Relaxed structures from a DFT study of one Mn atom on free-standing monolayer 1H-WS2 with two neighbouring empty S columns

They can include metastable forms and reference structures, such as a clean host or a free molecule. Learned potentials proposed many of the starting structures, and made any amorphous part.

A slab (MnS50W27, net moment 1 μB), relaxed in r2SCAN+rVV10:
78
Lattice="14.2655 8.2362 0 -14.2655 8.2362 0 0 0 17" pbc="T T F"
S 2.175 1.3 6.817
S -2.334 4.037 6.795
S 0.744 4.004 6.813
S -5.542 4.131 6.797
S 3.931 4.09 6.807
S 7.141 4.131 6.805
S -0.798 6.847 6.805
S 2.364 6.837 6.801
S -10.446 6.896 6.819
S -7.174 6.887 6.806
S -3.963 6.864 6.803
S 5.557 6.866 6.8
S 8.777 6.899 6.801
S 12.064 6.974 6.755
S -8.776 9.615 6.809
S -5.551 9.63 6.809
S -2.366 9.638 6.804
S 0.787 9.621 6.793
S 3.964 9.618 6.791
S 7.164 9.624 6.793
S 10.426 9.635 6.79
S -3.91 12.41 6.81
S -0.756 12.44 6.774
S 2.37 12.416 6.769
S 5.533 12.379 6.8
W -2.211 2.206 8.345
W 10.407 7.825 8.347
W 13.491 7.994 8.309
W 2.37 10.55 8.341
W 0.8 13.374 8.321
W 0.611 2.185 8.376
W 3.881 2.261 8.365
W -7.142 5.049 8.358
W -3.947 5.016 8.356
W -0.794 4.988 8.362
W 2.35 4.993 8.364
W 5.538 5.029 8.359
W 8.749 5.066 8.358
W -12.098 7.734 8.386
W -8.787 7.793 8.365
W -5.561 7.788 8.362
W -2.376 7.789 8.361
W 0.788 7.777 8.357
W 3.958 7.778 8.354
W 7.163 7.794 8.354
W -7.155 10.533 8.363
W 5.556 10.536 8.351
W 8.764 10.538 8.352
W -3.946 10.562 8.362
W -0.775 10.572 8.354
W 3.923 13.303 8.356
W -2.291 13.366 8.351
S 2.207 1.309 9.939
S -2.342 4.025 9.909
S 0.742 4.016 9.928
S -5.54 4.126 9.913
S 3.938 4.094 9.917
S 7.143 4.136 9.915
S 2.368 6.845 9.915
S -10.436 6.89 9.922
S -7.17 6.882 9.918
S -3.962 6.859 9.917
S -0.795 6.85 9.916
S 5.558 6.871 9.91
S 8.782 6.904 9.905
S 12.093 7.025 9.942
S -8.771 9.616 9.918
S -5.549 9.631 9.917
S -2.361 9.642 9.917
S 0.795 9.626 9.907
S 3.958 9.624 9.906
S 7.165 9.626 9.91
S 10.426 9.636 9.904
S -3.906 12.419 9.907
S 2.328 12.414 9.899
S 5.531 12.371 9.911
S -0.727 12.471 9.924
Mn 0.409 15.054 10.245

A slab (MnS50W27, net moment 1 μB), relaxed in r2SCAN+rVV10:
78
Lattice="14.2655 8.2362 0 -14.2655 8.2362 0 0 0 17" pbc="T T F"
S 0.737 3.984 6.817
S -5.553 4.112 6.793
S -2.34 4.085 6.769
S 3.927 4.069 6.809
S 7.136 4.123 6.805
S -0.791 6.843 6.8
S 2.365 6.821 6.806
S -10.439 6.884 6.814
S -7.175 6.87 6.801
S -3.967 6.865 6.791
S 5.552 6.855 6.809
S 8.78 6.886 6.81
S 12.059 6.965 6.756
S -12.064 9.475 6.817
S -8.77 9.6 6.807
S -5.553 9.621 6.801
S -2.362 9.634 6.793
S 0.794 9.613 6.797
S 3.951 9.613 6.803
S 7.151 9.609 6.804
S 10.383 9.602 6.774
S -3.915 12.393 6.802
S 2.316 12.438 6.796
S 5.518 12.363 6.805
S -0.721 12.453 6.79
W -2.296 2.247 8.321
W -3.956 5.018 8.341
W -2.298 13.34 8.347
W 0.792 13.459 8.345
W -0.609 15.929 8.309
W 0.638 2.135 8.385
W -7.149 5.035 8.357
W -0.796 4.987 8.356
W 2.343 4.971 8.365
W 5.532 5.014 8.363
W -12.081 7.678 8.377
W -8.78 7.78 8.365
W -5.563 7.779 8.354
W -2.376 7.784 8.351
W 0.789 7.768 8.358
W 3.952 7.768 8.362
W 7.161 7.779 8.362
W 10.417 7.81 8.351
W -10.379 10.472 8.365
W -7.154 10.523 8.359
W -3.946 10.547 8.354
W 5.545 10.525 8.361
W 8.756 10.52 8.354
W -0.77 10.562 8.352
W 2.358 10.551 8.356
W -5.516 13.285 8.358
W 3.91 13.295 8.363
S -2.363 4.05 9.899
S 0.737 3.995 9.922
S -5.544 4.117 9.907
S 3.929 4.074 9.919
S 7.141 4.122 9.915
S -0.799 6.846 9.911
S 2.362 6.827 9.918
S -10.429 6.876 9.928
S -7.166 6.869 9.915
S -3.964 6.856 9.906
S 5.553 6.856 9.917
S 8.789 6.885 9.907
S -12.041 9.499 9.939
S -8.764 9.604 9.917
S -5.548 9.619 9.91
S -2.359 9.633 9.911
S 0.791 9.616 9.913
S 3.947 9.617 9.917
S 7.157 9.612 9.917
S 10.423 9.612 9.924
S -3.908 12.394 9.905
S 2.302 12.436 9.91
S 5.522 12.363 9.916
S -0.72 12.452 9.905
S -2.148 15.2 9.942
Mn -1.028 1.074 10.244

A slab (MnS50W27, net moment 1 μB), relaxed in r2SCAN+rVV10:
78
Lattice="14.2655 8.2362 0 -14.2655 8.2362 0 0 0 17" pbc="T T F"
Mn 0.416 15.045 6.756
S 2.208 1.296 7.061
S -2.342 4.013 7.09
S 0.742 4.003 7.071
S -5.54 4.114 7.087
S 3.938 4.082 7.083
S 7.143 4.124 7.085
S -3.962 6.847 7.083
S -0.795 6.838 7.084
S 2.368 6.833 7.084
S -10.436 6.878 7.078
S -7.17 6.869 7.082
S 5.558 6.859 7.09
S 8.782 6.892 7.095
S 12.093 7.012 7.058
S -8.771 9.603 7.081
S -5.549 9.619 7.083
S -2.36 9.629 7.083
S 0.795 9.614 7.093
S 3.958 9.612 7.094
S 7.164 9.614 7.089
S 10.426 9.624 7.095
S -3.907 12.406 7.093
S 2.328 12.402 7.101
S 5.531 12.359 7.089
S -0.728 12.458 7.076
W 0.611 2.172 8.623
W 3.881 2.249 8.635
W -7.142 5.036 8.642
W -3.947 5.003 8.644
W -0.794 4.976 8.637
W 2.35 4.98 8.635
W 5.538 5.017 8.641
W 8.749 5.054 8.642
W -12.096 7.723 8.614
W -8.787 7.781 8.635
W -5.56 7.776 8.637
W -2.376 7.777 8.638
W 0.788 7.764 8.643
W 3.958 7.766 8.646
W 7.163 7.782 8.645
W -7.155 10.521 8.637
W -3.946 10.55 8.638
W 5.556 10.524 8.649
W 8.764 10.525 8.648
W -0.775 10.56 8.646
W 3.923 13.291 8.644
W -2.291 13.354 8.649
W -2.211 2.194 8.655
W 10.407 7.813 8.653
W 13.492 7.98 8.691
W 2.37 10.538 8.659
W 0.8 13.362 8.679
S 2.175 1.288 10.183
S -2.334 4.024 10.204
S 0.744 3.991 10.186
S -5.541 4.119 10.203
S 3.931 4.078 10.193
S -0.798 6.835 10.195
S 2.364 6.824 10.199
S -10.445 6.884 10.182
S -7.174 6.874 10.194
S -3.963 6.852 10.197
S 5.557 6.853 10.199
S 8.777 6.886 10.198
S -8.776 9.603 10.191
S -5.551 9.618 10.191
S -2.366 9.626 10.196
S 0.787 9.609 10.207
S 3.964 9.605 10.209
S 7.164 9.611 10.207
S 10.426 9.623 10.21
S -7.125 12.355 10.194
S -3.91 12.398 10.19
S -0.756 12.428 10.226
S 2.369 12.404 10.231
S 5.533 12.367 10.2
S -2.202 15.198 10.244
